Relaxed point defects in Na2HfNbSi2PO12 (Cc)

Each is one defect in a periodic cell, named by the atoms that it adds and removes. Nearby atoms may have rearranged, and its site needn't be the most stable one. Unless it was free, the lattice is the bulk crystal's, which may come from another functional.

One O vacancy (Hf4Na8Nb4O47P4Si8, charge +2), loosely relaxed in r2SCAN:
75
Lattice="0 -8.9553 0 -5.1449 0 7.4268 -10.2855 0 -7.3854" pbc="T T T"
Na -10.215 -2.488 -5.585
O -9.55 -7.843 -5.356
O -8.35 -5.241 -4.948
Si -10.885 -8.34 -4.595
O -6.659 -3.353 -4.014
O -10.604 -0.792 -3.868
O -5.544 -0.609 -3.767
P -5.789 -8.075 -3.666
O -11.682 -7.311 -3.657
Si -8.003 -4.183 -3.737
O -12.042 -2.914 -3.719
O -9.267 -3.182 -3.563
Na -13.138 -0.558 -3.215
O -6.618 -7.774 -2.422
O -7.731 -5.113 -2.445
Nb -10.535 -2.237 -2.393
Na -12.676 -6.404 -1.795
Na -4.997 -1.986 -1.823
O -4.37 -5.666 -1.478
O -11.891 -1.204 -1.439
O -10.783 -3.789 -1.278
O -9.022 -1.494 -1.274
Hf -7.784 -6.63 -1.208
O -2.888 -8.077 -0.834
O -9.402 -5.872 -0.353
O -8.144 -8.378 -0.134
O -6.85 -1.603 -0.052
O -1.464 -1.289 -0.144
O -12.881 -8.203 -0.007
O -14.67 -6.153 -0.036
P -0.575 -5.385 0.033
Si -5.036 -5.245 -0.048
Si -10.593 -4.823 -0.007
O -0.334 -3.894 0.002
O -5.138 -3.619 0.008
O -14.183 -1.514 -0.016
Si -12.699 -0.893 -0.029
P -8.254 -0.939 -0.04
O -6.562 -5.848 0.076
O -11.962 -5.655 0.24
Na -7.913 -3.85 0.29
Si -2.626 -0.296 0.281
O -4.023 -1.047 0.576
O -4.168 -5.861 1.133
O -11.823 -1.429 1.181
O -8.954 -1.334 1.236
O -1.333 -5.779 1.284
O -10.093 -3.968 1.263
Nb -13.164 -6.759 1.359
Nb -5.421 -2.203 1.414
O -1.945 -8.484 1.64
Na -7.931 -7.149 2.004
O -6.796 -3.347 2.236
Hf -10.483 -2.258 2.339
Hf -2.901 -6.565 2.406
O -11.708 -7.495 2.538
O -5.937 -0.73 2.53
O -4.005 -2.957 2.63
O -4.23 -7.782 3.28
Si -5.522 -8.655 3.724
O -3.062 -5.057 3.71
Na -10.262 -5.031 3.747
Si -7.58 -3.602 3.671
O -9.049 -2.932 3.696
O -9.577 -7.336 3.825
O -7.821 -5.236 3.817
P -3.153 -3.534 3.784
O -6.826 -7.74 4.026
O -6.663 -3.054 4.856
O -5.043 -0.538 5.017
O -3.759 -3.165 5.11
Nb -7.992 -6.67 5.187
Hf -5.342 -2.29 6.082
O -6.543 -5.823 6.212
Na -5.006 -8.375 7.056

One Na vacancy (Hf4Na7Nb4O48P4Si8, charge -1), loosely relaxed in r2SCAN:
75
Lattice="0 -8.9553 0 -5.1449 0 7.4268 -10.2855 0 -7.3854" pbc="T T T"
Na -10.384 -2.219 -5.586
O -9.372 -7.678 -5.056
O -8.133 -5.158 -4.933
O -6.687 -3.186 -3.82
O -5.51 -0.557 -3.758
Si -10.22 -8.039 -3.695
P -5.718 -8.008 -3.712
O -11.705 -7.412 -3.669
Si -7.994 -4.127 -3.67
O -12.062 -2.812 -3.697
O -9.334 -3.205 -3.575
O -10.384 -0.718 -3.65
O -6.462 -7.64 -2.444
O -9.375 -7.523 -2.443
O -7.75 -4.982 -2.322
Nb -10.541 -2.239 -2.337
Na -13.058 -6.548 -1.855
Na -5.193 -2.089 -1.877
O -4.28 -5.669 -1.515
O -11.967 -1.212 -1.448
Hf -7.968 -6.727 -1.342
O -3.014 -8.217 -1.155
O -10.689 -3.783 -1.182
O -9.07 -1.468 -1.201
O -1.568 -1.319 -0.152
O -9.252 -5.776 -0.083
Si -5.043 -5.386 -0.081
O -0.426 -3.921 -0.059
O -6.911 -1.686 -0.051
O -8.057 -8.404 -0.033
O -14.604 -6.086 -0.006
O -6.522 -6.028 -0.011
P -0.567 -5.424 0.002
O -5.229 -3.754 0.027
O -14.194 -1.641 0.013
Si -12.767 -0.923 -0.027
P -8.268 -0.945 0.023
O -12.933 -8.248 0.075
O -11.912 -5.745 0.133
Si -10.571 -4.855 0.079
Na -7.738 -3.95 0.077
O -4.188 -1.27 0.092
Si -2.827 -0.357 0.069
O -4.135 -5.936 1.104
O -11.844 -1.449 1.17
Nb -13.182 -6.754 1.337
O -1.282 -5.846 1.262
Nb -5.381 -2.231 1.341
O -8.978 -1.332 1.298
O -10.291 -3.987 1.41
O -2.656 -8.534 1.462
Na -7.792 -6.904 1.856
O -6.825 -3.254 2.23
Hf -2.82 -6.728 2.326
Hf -10.524 -2.229 2.378
O -5.611 -0.632 2.395
O -11.621 -7.47 2.486
O -3.941 -2.946 2.533
O -4.185 -7.596 3.566
O -2.943 -5.034 3.593
Si -5.429 -8.607 3.717
O -9.486 -7.294 3.702
O -7.785 -5.217 3.731
Na -10.293 -5.027 3.715
Si -7.594 -3.579 3.658
P -3.143 -3.544 3.738
O -9.079 -2.938 3.707
Na -2.65 -0.529 3.811
O -6.805 -7.76 3.865
O -6.703 -3.049 4.861
O -5.055 -0.619 4.937
O -3.845 -3.234 5.03
Nb -7.955 -6.713 5.089
Hf -5.38 -2.215 6.085
O -6.491 -5.947 6.183

One Nb vacancy (Hf4Na8Nb3O48P4Si8, charge -5), loosely relaxed in r2SCAN:
75
Lattice="0 -8.9553 0 -5.1449 0 7.4268 -10.2855 0 -7.3854" pbc="T T T"
Na -10.054 -8.463 -7.202
Na -9.056 -3.314 -5.87
O -9.673 -7.937 -5.156
O -8.231 -4.959 -4.703
P -5.743 -8.076 -3.679
Si -10.257 -7.937 -3.711
O -6.39 -3.247 -3.678
O -11.912 -2.936 -3.726
O -11.739 -7.221 -3.553
Si -7.792 -4.058 -3.507
O -8.938 -2.831 -3.462
O -5.52 -0.636 -3.532
O -10.597 -0.537 -3.239
Na -12.902 -0.167 -2.678
O -9.327 -7.317 -2.536
O -6.466 -7.582 -2.419
Nb -10.44 -2.265 -2.37
O -7.677 -4.781 -2.056
Na -5.148 -2.289 -1.901
Na -12.922 -6.415 -1.556
O -4.391 -5.712 -1.441
O -10.288 -3.915 -1.396
Hf -7.958 -6.632 -1.349
O -3.002 -8.201 -1.222
O -11.903 -1.741 -1.191
O -9.071 -1.404 -1.038
O -12.876 -8.433 -0.385
O -14.878 -6.314 -0.317
O -1.616 -1.293 -0.248
P -0.642 -5.455 -0.109
O -0.279 -3.963 -0.125
O -7.949 -8.321 -0.046
O -9.285 -5.857 0.021
Si -5.084 -5.362 0.004
Si -10.515 -4.765 0.014
O -5.164 -3.708 0.045
Si -12.714 -1 0.034
Si -2.838 -0.285 0.013
O -6.567 -5.956 0.136
O -11.979 -5.293 0.052
Na -7.843 -3.883 0.139
O -14.223 -1.665 0.054
O -6.938 -1.643 0.126
O -4.216 -1.161 0.114
P -8.277 -0.833 0.123
O -4.157 -5.895 1.185
O -1.333 -5.726 1.226
O -10.032 -3.692 1.174
O -2.542 -8.395 1.341
Na -13.123 -6.711 1.401
Nb -5.355 -2.194 1.362
O -11.987 -1.481 1.394
O -8.991 -1.02 1.445
Na -8.148 -6.849 1.847
O -6.701 -3.316 2.247
Hf -2.766 -6.691 2.371
O -3.793 -2.867 2.431
Hf -10.461 -2.213 2.438
O -11.469 -7.673 2.459
O -5.624 -0.685 2.535
O -4.119 -7.672 3.538
O -3.072 -4.975 3.622
Si -7.538 -3.575 3.646
O -7.86 -5.177 3.674
P -3.066 -3.465 3.682
O -8.883 -2.726 3.695
Si -5.432 -8.563 3.785
O -9.437 -7.439 3.805
O -6.743 -7.637 3.887
O -6.589 -3.148 4.857
O -3.789 -2.981 4.914
Nb -8.131 -6.644 5.015
O -5.124 -0.487 5.102
Hf -5.362 -2.247 6.113
O -6.813 -5.725 6.187

One Nb vacancy (Hf4Na8Nb3O48P4Si8, charge -4, atomic moments summing to 0.8 μB), loosely relaxed in r2SCAN:
75
Lattice="0 -8.9553 0 -5.1449 0 7.4268 -10.2855 0 -7.3854" pbc="T T T"
Na -10.091 -8.464 -7.202
O -9.675 -7.858 -5.119
O -8.142 -5.045 -4.733
O -6.426 -3.266 -3.778
P -5.738 -8.066 -3.694
Si -10.292 -7.91 -3.653
O -11.964 -2.879 -3.701
O -11.776 -7.247 -3.527
Si -7.813 -4.04 -3.517
O -9.018 -2.927 -3.524
O -5.54 -0.63 -3.515
O -10.518 -0.543 -3.292
Na -12.965 -0.176 -2.699
O -6.516 -7.542 -2.48
O -9.369 -7.254 -2.514
Nb -10.464 -2.274 -2.409
O -7.706 -4.77 -2.081
Na -5.153 -2.279 -1.874
Na -12.922 -6.371 -1.547
O -4.379 -5.697 -1.41
O -10.392 -3.939 -1.426
Hf -7.959 -6.629 -1.34
O -3.046 -8.2 -1.19
O -11.878 -1.664 -1.228
O -9.054 -1.476 -1.061
O -12.881 -8.391 -0.358
O -14.83 -6.278 -0.218
O -1.597 -1.24 -0.213
O -7.975 -8.337 -0.111
P -0.633 -5.449 -0.06
O -0.279 -3.957 -0.099
O -9.318 -5.847 0.018
Si -5.099 -5.35 0.019
Si -10.495 -4.717 0.029
O -14.187 -1.668 0.043
Si -12.704 -0.967 0.019
Si -2.852 -0.275 0.047
O -6.584 -5.959 0.121
O -5.209 -3.702 0.054
O -6.928 -1.634 0.119
P -8.275 -0.851 0.089
O -12.004 -5.177 0.169
Na -7.797 -3.876 0.154
O -4.202 -1.19 0.152
Na -13.567 -3.709 0.928
O -4.198 -5.866 1.226
O -9.984 -3.646 1.155
Na -13.069 -6.828 1.343
O -1.348 -5.727 1.259
O -2.573 -8.378 1.375
Nb -5.368 -2.192 1.393
O -11.955 -1.486 1.351
O -8.987 -0.997 1.42
Na -8.176 -6.878 1.857
O -6.729 -3.301 2.273
O -11.41 -7.695 2.409
Hf -2.809 -6.672 2.391
Hf -10.429 -2.16 2.428
O -3.85 -2.887 2.49
O -5.644 -0.671 2.537
O -4.159 -7.648 3.556
O -7.867 -5.17 3.714
O -3.042 -4.976 3.663
Si -7.556 -3.568 3.676
P -3.098 -3.468 3.727
O -8.911 -2.724 3.711
Si -5.454 -8.565 3.8
O -9.444 -7.432 3.831
O -6.777 -7.66 3.913
O -6.625 -3.121 4.893
O -3.809 -3.028 4.979
Nb -8.122 -6.645 5.051
O -5.113 -0.502 5.1
O -6.763 -5.772 6.214
Hf -5.382 -2.24 6.157

One Si vacancy (Hf4Na8Nb4O48P4Si7, charge -4), loosely relaxed in r2SCAN:
75
Lattice="0 -8.9553 0 -5.1449 0 7.4268 -10.2855 0 -7.3854" pbc="T T T"
Na -10.327 -2.258 -5.482
O -9.565 -7.825 -5.265
O -8.31 -5.252 -4.762
O -6.55 -3.382 -3.871
Si -10.22 -8.075 -3.819
O -12.083 -2.75 -3.786
P -5.728 -7.961 -3.688
O -11.671 -7.328 -3.65
O -10.518 -0.709 -3.704
O -5.638 -0.51 -3.655
Si -7.957 -4.135 -3.62
O -9.161 -3.02 -3.617
Na -12.864 -0.416 -3.308
O -9.31 -7.519 -2.615
O -6.344 -7.43 -2.437
Nb -10.552 -2.302 -2.319
O -7.905 -4.891 -2.196
Na -5.343 -2.163 -1.833
O -10.776 -3.916 -1.613
Na -11.113 -6.173 -1.548
O -11.992 -1.264 -1.383
O -3.023 -8.302 -1.286
Hf -8.001 -6.733 -1.307
O -4.256 -5.786 -1.313
O -9.175 -1.618 -1.004
O -7.725 -8.604 -0.355
Na -8.644 -4.02 -0.294
O -1.605 -1.297 -0.111
Na -0.015 -8.413 0.015
O -9.271 -6.304 0.022
O -14.784 -6.2 0.037
P -0.656 -5.406 0.02
O -0.347 -3.915 -0.028
Si -2.899 -0.322 0.031
O -12.891 -8.277 0.119
O -6.555 -6.05 0.055
Si -5.1 -5.413 0.053
O -5.171 -3.769 0.079
O -7.05 -1.936 0.108
O -14.244 -1.538 0.061
P -8.274 -0.976 0.074
Si -12.723 -0.947 0.053
O -4.267 -1.193 0.182
O -12.145 -5.606 0.326
O -11.86 -1.548 1.24
O -2.569 -8.342 1.301
Nb -13.155 -6.678 1.322
O -4.269 -5.911 1.317
O -1.435 -5.678 1.288
Nb -5.481 -2.309 1.38
O -8.979 -0.853 1.403
O -9.584 -3.611 1.525
Na -7.82 -7.274 1.713
Na -10.338 -5.567 1.797
Hf -2.843 -6.687 2.443
O -6.755 -3.254 2.446
Hf -10.398 -2.237 2.44
O -11.609 -7.433 2.488
O -3.952 -2.96 2.494
O -5.736 -0.684 2.48
O -4.144 -7.776 3.52
O -9.436 -7.341 3.624
Si -5.494 -8.615 3.74
O -2.974 -4.979 3.666
P -3.145 -3.483 3.71
O -6.758 -7.608 3.835
O -7.961 -5.11 3.84
Si -7.674 -3.499 3.794
O -8.965 -2.571 3.959
Nb -8.085 -6.664 5.033
O -6.686 -3.152 5.009
O -3.849 -3.058 4.981
O -5.254 -0.512 5.09
Hf -5.391 -2.251 6.128
O -6.594 -5.905 6.217

One Si vacancy (Hf4Na8Nb4O48P4Si7, charge -3, atomic moments summing to 0.8 μB), loosely relaxed in r2SCAN:
75
Lattice="0 -8.9553 0 -5.1449 0 7.4268 -10.2855 0 -7.3854" pbc="T T T"
Na -10.318 -8.437 -7.33
Na -10.351 -2.264 -5.481
O -9.588 -7.806 -5.226
O -8.382 -5.277 -4.728
O -6.587 -3.41 -3.961
Si -10.252 -8.056 -3.784
O -12.055 -2.777 -3.776
O -10.537 -0.691 -3.686
O -5.62 -0.578 -3.655
P -5.772 -8.01 -3.633
O -11.699 -7.301 -3.631
Si -8 -4.145 -3.618
O -9.167 -3 -3.606
Na -12.862 -0.431 -3.361
O -9.369 -7.487 -2.556
O -6.403 -7.586 -2.352
Nb -10.518 -2.279 -2.282
O -7.885 -4.861 -2.181
Na -5.168 -2.206 -1.844
Na -11.15 -6.11 -1.514
O -10.778 -3.861 -1.532
O -4.242 -5.753 -1.365
O -12.011 -1.229 -1.415
O -3.017 -8.307 -1.284
Hf -8.045 -6.699 -1.286
O -9.135 -1.492 -1.039
O -7.801 -8.483 -0.148
Na -8.038 -4.022 -0.056
O -0.366 -3.93 -0.076
O -1.629 -1.33 -0.125
O -14.785 -6.212 0.034
O -6.549 -5.953 0.006
Si -5.067 -5.373 0.007
P -0.661 -5.42 0.004
O -5.151 -3.728 0.015
O -14.28 -1.556 0.032
Si -12.774 -0.944 -0.007
Si -2.886 -0.32 0.04
O -12.921 -8.286 0.149
O -9.242 -6.168 0.086
O -7.032 -1.841 0.117
P -8.289 -0.92 0.117
O -4.274 -1.163 0.164
O -12.111 -5.604 0.424
O -11.901 -1.589 1.176
O -2.549 -8.347 1.307
Nb -13.189 -6.682 1.347
O -4.262 -5.9 1.274
O -1.446 -5.683 1.268
Nb -5.435 -2.283 1.364
O -9.048 -0.965 1.423
O -9.589 -3.664 1.458
Na -7.664 -6.971 1.764
Na -10.338 -5.647 1.933
O -6.743 -3.363 2.313
Hf -2.855 -6.676 2.442
Hf -10.526 -2.173 2.425
O -3.914 -2.946 2.455
O -5.726 -0.752 2.528
O -11.674 -7.497 2.56
O -4.17 -7.785 3.486
O -9.501 -7.363 3.681
O -7.91 -5.212 3.721
O -3.013 -4.974 3.658
Si -7.62 -3.606 3.676
P -3.13 -3.473 3.697
O -8.995 -2.767 3.711
Si -5.501 -8.632 3.757
O -6.79 -7.661 3.817
O -6.734 -3.143 4.922
O -3.873 -3.019 4.936
Nb -8.074 -6.698 5.036
O -5.27 -0.491 5.127
Hf -5.422 -2.266 6.091
O -6.594 -5.923 6.193

One P vacancy (Hf4Na8Nb4O48P3Si8, charge -5), loosely relaxed in r2SCAN:
75
Lattice="0 -8.9553 0 -5.1449 0 7.4268 -10.2855 0 -7.3854" pbc="T T T"
Na -10.098 -2.376 -5.537
O -9.412 -7.929 -5.336
O -8.793 -5.277 -4.922
O -6.691 -3.899 -4.334
Si -10.092 -8.112 -3.866
O -11.538 -7.364 -3.755
Si -8.115 -4.328 -3.769
O -11.968 -2.878 -3.715
O -10.407 -0.775 -3.738
Na -12.759 -0.574 -3.724
O -6.298 -1.266 -3.551
O -9.17 -3.087 -3.541
Na -5.692 -5.85 -3.334
O -9.158 -7.679 -2.668
O -7.873 -5.069 -2.369
Nb -10.444 -2.215 -2.305
Na -5.014 -0.278 -2.191
O -6.296 -7.538 -1.924
Na -12.915 -6.568 -1.837
O -11.973 -1.191 -1.563
Hf -7.899 -6.853 -1.359
O -4.308 -5.689 -1.381
O -10.698 -3.827 -1.34
O -2.89 -8.251 -1.145
O -9.141 -1.495 -0.998
O -14.722 -6.212 -0.188
O -9.565 -6.027 -0.224
O -12.854 -8.2 -0.051
P -0.572 -5.39 -0.094
O -1.482 -1.322 -0.121
Si -12.661 -0.877 -0.08
Na -15.338 -8.418 -0.044
Si -5.114 -5.442 0.018
Si -10.605 -4.839 0.014
O -0.245 -3.89 0.02
O -14.155 -1.525 -0.006
O -8.206 -8.38 0.113
O -6.685 -5.809 0.14
O -12.135 -5.413 0.114
O -6.972 -1.614 0.141
O -4.144 -1.216 0.141
Si -2.767 -0.357 0.065
Na -7.878 -3.899 0.213
O -5.118 -3.787 0.249
P -8.364 -0.912 0.243
O -11.746 -1.513 1.028
O -4.25 -6.127 1.198
O -1.33 -5.79 1.177
O -9.978 -3.927 1.157
Nb -5.399 -2.208 1.322
Nb -13.084 -6.685 1.381
O -2.493 -8.531 1.451
O -9.032 -1.26 1.524
Na -8.51 -6.709 1.768
Hf -2.738 -6.723 2.32
O -6.761 -3.18 2.332
O -11.655 -6.997 2.352
O -3.847 -2.888 2.545
O -5.477 -0.623 2.513
Hf -10.671 -2.306 2.584
O -2.94 -5.037 3.574
O -3.93 -7.705 3.666
O -7.838 -5.143 3.698
Si -7.627 -3.528 3.705
P -3.075 -3.53 3.71
Si -5.291 -8.576 3.804
O -9.191 -7.46 3.801
O -9.032 -2.804 3.76
O -6.536 -7.608 3.991
O -6.664 -3.039 4.904
Nb -8.056 -6.704 4.957
O -3.775 -3.228 5.019
O -5.035 -0.56 5.096
O -6.569 -5.675 6.124
Hf -5.312 -2.292 6.09

One P vacancy (Hf4Na8Nb4O48P3Si8, charge -4, atomic moments summing to 0.8 μB), loosely relaxed in r2SCAN:
75
Lattice="0 -8.9553 0 -5.1449 0 7.4268 -10.2855 0 -7.3854" pbc="T T T"
Na -10.164 -2.383 -5.552
O -9.409 -7.893 -5.299
O -8.695 -5.223 -4.948
O -6.659 -3.758 -4.225
Si -10.112 -8.088 -3.841
O -11.561 -7.359 -3.74
Si -8.096 -4.298 -3.748
O -11.989 -2.853 -3.716
O -10.409 -0.758 -3.716
Na -12.767 -0.553 -3.682
O -9.176 -3.084 -3.546
O -6.398 -1.336 -3.457
Na -5.657 -5.856 -3.346
O -9.225 -7.641 -2.613
O -7.832 -5.063 -2.367
Nb -10.46 -2.217 -2.326
O -6.355 -7.66 -2.07
Na -4.944 -0.34 -2.098
Na -12.961 -6.533 -1.853
O -11.956 -1.222 -1.499
Hf -7.872 -6.871 -1.381
O -4.325 -5.727 -1.401
O -10.677 -3.85 -1.361
O -2.88 -8.271 -1.153
O -9.127 -1.505 -1.033
O -14.712 -6.196 -0.187
O -12.891 -8.19 -0.064
O -9.438 -5.933 -0.136
P -0.575 -5.394 -0.096
O -1.483 -1.333 -0.09
Si -12.685 -0.856 -0.058
Na -15.351 -8.406 -0.021
Si -5.092 -5.449 0.009
Si -10.59 -4.841 -0.008
O -0.268 -3.89 0.011
O -14.157 -1.538 0.011
O -8.193 -8.389 0.088
O -6.641 -5.893 0.108
O -12.09 -5.456 0.094
O -6.959 -1.626 0.112
O -4.153 -1.217 0.137
Si -2.766 -0.361 0.078
Na -7.843 -3.97 0.169
O -5.152 -3.796 0.228
P -8.342 -0.923 0.191
O -10.085 -3.842 1.15
O -11.77 -1.395 1.126
O -4.223 -6.09 1.201
O -1.314 -5.803 1.183
Nb -5.396 -2.222 1.329
Nb -13.07 -6.696 1.378
O -2.505 -8.528 1.458
O -9.025 -1.27 1.478
Na -8.317 -6.788 1.788
O -11.644 -7.039 2.343
Hf -2.738 -6.718 2.327
O -6.799 -3.188 2.312
Hf -10.601 -2.338 2.449
O -3.871 -2.922 2.534
O -5.485 -0.646 2.52
O -2.931 -5.035 3.598
O -3.939 -7.709 3.662
O -7.92 -5.118 3.703
Si -7.65 -3.51 3.698
P -3.09 -3.531 3.714
O -9.051 -2.735 3.726
Si -5.301 -8.573 3.799
O -9.183 -7.512 3.802
O -6.542 -7.585 3.94
Nb -8.054 -6.723 4.947
O -6.697 -3.017 4.898
O -3.791 -3.206 5.017
O -5.076 -0.539 5.111
O -6.577 -5.696 6.126
Hf -5.332 -2.286 6.09

One interstitial O atom (Hf4Na8Nb4O49P4Si8, charge -2), loosely relaxed in r2SCAN:
77
Lattice="0 -8.9553 0 -5.1449 0 7.4268 -10.2855 0 -7.3854" pbc="T T T"
Na -10.351 -8.434 -7.211
Na -10.274 -2.388 -5.3
O -9.416 -7.788 -5.111
O -8.268 -5.07 -4.949
O -6.699 -3.07 -3.86
O -5.477 -0.589 -3.883
Si -10.187 -8.14 -3.695
P -5.731 -8.082 -3.675
O -11.676 -7.446 -3.7
Si -7.917 -4.099 -3.654
O -12.077 -2.777 -3.734
Na -5.231 -5.017 -3.577
O -10.41 -0.792 -3.517
Na -12.826 -0.513 -3.347
O -9.262 -3.292 -3.216
O -9.336 -7.453 -2.515
O -7.41 -5.094 -2.478
O -6.422 -7.812 -2.352
Nb -10.512 -2.386 -1.959
Na -5.372 -1.985 -2.029
Na -12.404 -6.141 -1.911
O -4.266 -5.666 -1.479
O -11.307 -4.158 -1.488
Hf -7.956 -6.693 -1.369
O -3.104 -8.283 -1.295
O -12.036 -1.283 -1.327
O -9.029 -1.089 -1.251
O -9.263 -5.572 -0.322
O -1.651 -1.325 -0.263
Si -5.035 -5.345 -0.057
Na -7.713 -3.869 -0.062
O -0.416 -3.935 -0.129
O -9.94 -3 -0.099
O -14.645 -6.142 0.008
O -6.523 -5.949 0.007
P -0.58 -5.432 0.009
Si -10.584 -4.648 0.035
O -5.194 -3.704 -0.012
O -6.945 -1.612 -0.008
P -8.268 -0.778 0.048
Si -2.883 -0.33 -0.015
O -12.995 -8.259 0.128
O -7.936 -8.244 0.052
O -14.343 -1.555 0.073
Si -12.846 -0.932 0.06
O -4.257 -1.162 0.178
O -11.849 -5.812 0.256
O -4.127 -5.894 1.132
O -2.453 -8.372 1.234
O -1.266 -5.745 1.316
Nb -5.427 -2.245 1.341
O -12.017 -1.51 1.283
O -8.989 -1.08 1.347
Nb -13.109 -6.692 1.389
O -10.489 -4.363 1.692
Na -7.748 -6.785 1.855
O -6.886 -3.329 2.141
Hf -10.466 -2.375 2.123
Hf -2.793 -6.714 2.343
O -3.975 -2.984 2.485
O -5.714 -0.757 2.532
O -11.705 -7.432 2.608
O -4.151 -7.746 3.403
O -2.971 -5.022 3.593
Si -7.63 -3.569 3.593
O -9.102 -2.928 3.63
Si -5.442 -8.634 3.742
O -9.523 -7.287 3.727
O -7.786 -5.203 3.749
P -3.127 -3.513 3.7
O -6.762 -7.699 3.856
O -6.71 -2.999 4.763
Nb -8.017 -6.712 5.04
O -3.882 -3.167 4.969
O -5.095 -0.494 5.084
Hf -5.408 -2.264 6.045
O -6.545 -6.026 6.255

One interstitial O atom (Hf4Na8Nb4O49P4Si8, charge -1, atomic moments summing to 0.9 μB), loosely relaxed in r2SCAN:
77
Lattice="0 -8.9553 0 -5.1449 0 7.4268 -10.2855 0 -7.3854" pbc="T T T"
Na -10.336 -2.378 -5.351
O -9.406 -7.839 -5.112
O -8.362 -5.165 -4.892
O -6.699 -3.208 -4.054
O -5.509 -0.609 -3.873
Si -10.19 -8.142 -3.682
P -5.734 -8.081 -3.695
O -11.667 -7.445 -3.7
Si -7.958 -4.146 -3.671
O -12.062 -2.772 -3.724
Na -5.205 -5.014 -3.497
O -10.413 -0.796 -3.495
Na -12.834 -0.514 -3.363
O -9.227 -3.242 -3.23
O -9.329 -7.439 -2.518
O -6.439 -7.787 -2.384
O -7.427 -5.047 -2.436
Nb -10.512 -2.35 -1.989
Na -5.203 -1.941 -1.96
Na -12.413 -6.161 -1.898
O -11.23 -4.174 -1.572
O -4.266 -5.701 -1.459
Hf -7.939 -6.699 -1.366
O -3.065 -8.313 -1.302
O -12.032 -1.298 -1.323
O -9.039 -1.11 -1.232
O -9.279 -5.576 -0.287
O -1.654 -1.36 -0.211
Na -7.682 -3.862 -0.133
O -0.376 -3.941 -0.134
O -7.903 -8.25 0.03
O -14.673 -6.178 0.034
O -6.531 -5.937 0.003
P -0.592 -5.428 0.02
Si -5.035 -5.347 -0.045
Si -10.605 -4.649 -0.035
O -5.179 -3.703 -0.019
O -10.017 -3.008 -0.007
O -6.946 -1.631 -0.011
Si -12.852 -0.902 0.045
P -8.244 -0.779 0.044
Si -2.876 -0.342 0.005
Na -0.107 -8.423 0.121
O -12.963 -8.217 0.079
O -14.346 -1.514 0.066
O -4.266 -1.154 0.182
O -11.911 -5.671 0.312
O -2.449 -8.361 1.238
O -4.15 -5.897 1.158
O -1.291 -5.715 1.324
O -12.016 -1.436 1.285
Nb -13.156 -6.728 1.398
Nb -5.412 -2.257 1.359
O -8.974 -1.043 1.351
O -10.423 -4.424 1.71
Na -7.713 -6.795 1.864
O -6.874 -3.346 2.141
Hf -10.461 -2.275 2.112
Hf -2.804 -6.71 2.352
O -3.951 -2.983 2.482
O -5.713 -0.77 2.544
O -11.693 -7.45 2.567
O -4.139 -7.767 3.422
O -2.969 -5.018 3.616
Si -7.628 -3.578 3.587
O -9.111 -2.936 3.579
Si -5.448 -8.634 3.749
O -9.519 -7.316 3.72
P -3.116 -3.509 3.711
O -6.756 -7.678 3.842
O -7.813 -5.204 3.76
O -6.741 -2.988 4.774
O -3.879 -3.138 4.968
Nb -8.005 -6.726 5.052
O -5.143 -0.481 5.108
Hf -5.422 -2.261 6.047
O -6.555 -6.018 6.261

One interstitial Hf atom (Hf5Na8Nb4O48P4Si8, charge +4), loosely relaxed in r2SCAN:
77
Lattice="0 -8.9553 0 -5.1449 0 7.4268 -10.2855 0 -7.3854" pbc="T T T"
Na -10.256 -2.347 -5.433
O -9.393 -7.783 -5.172
O -8.115 -5.16 -4.878
O -11.741 -7.573 -3.882
Si -10.196 -8.072 -3.767
O -6.667 -3.1 -3.791
P -5.65 -7.968 -3.691
O -12.04 -2.79 -3.686
Si -7.928 -4.146 -3.607
O -10.239 -0.743 -3.489
O -9.253 -3.247 -3.37
Na -12.962 -0.51 -3.345
Na -5.195 -4.76 -2.962
O -9.429 -7.342 -2.565
O -6.461 -7.937 -2.409
O -7.463 -5.055 -2.347
Nb -10.579 -2.275 -2.261
Na -12.403 -6.393 -1.887
Na -6.101 -1.357 -1.936
O -3.148 -8.859 -1.809
Hf -7.978 -6.779 -1.385
O -12.008 -1.237 -1.403
O -10.844 -3.892 -1.239
O -4.119 -5.967 -1.129
O -9.249 -1.647 -0.765
O -9.202 -5.748 -0.159
O -1.592 -1.324 -0.169
Si -2.892 -0.384 -0.184
O -8.092 -8.438 -0.085
P -0.546 -5.425 -0.061
Na -7.741 -3.953 -0.126
O -5.235 -3.8 -0.078
Na -0.068 -8.338 0.045
O -12.986 -8.18 0.024
O -6.542 -6.113 0.002
Si -10.523 -4.851 0.05
O -14.275 -1.521 0.019
Si -12.794 -0.842 -0.024
O -14.573 -6.008 0.083
Si -5.106 -5.453 0.14
O -6.957 -1.739 0.1
P -8.282 -0.945 0.199
O -11.813 -5.787 0.276
O -4.25 -1.146 0.319
O -2.598 -7.977 0.611
O -1.33 -5.591 1.212
O -11.923 -1.361 1.218
O -10.177 -3.879 1.299
Nb -5.321 -2.422 1.282
Nb -13.115 -6.715 1.396
O -4.344 -5.712 1.486
O -8.794 -1.085 1.666
Na -7.947 -6.65 1.782
Hf -2.795 -6.692 2.199
O -6.738 -3.567 2.216
Hf -10.633 -2.278 2.278
O -3.87 -3.002 2.428
O -11.626 -7.581 2.528
O -6.114 -0.934 2.622
O -4.161 -7.975 3.031
Si -5.451 -8.677 3.583
O -2.868 -5.055 3.635
Si -7.526 -3.622 3.622
O -8.975 -2.813 3.578
O -10.207 -0.479 3.624
O -6.936 -7.883 3.702
P -3.096 -3.564 3.692
Hf -7.998 -0.895 3.73
O -9.542 -7.059 3.796
O -7.729 -5.144 4.117
O -6.894 -2.475 4.633
O -3.934 -3.136 4.88
O -5.139 -0.408 5.016
Nb -7.948 -6.745 5.221
Hf -5.313 -2.175 6.062
O -6.376 -6.33 6.23
O -5.704 -3.999 6.895
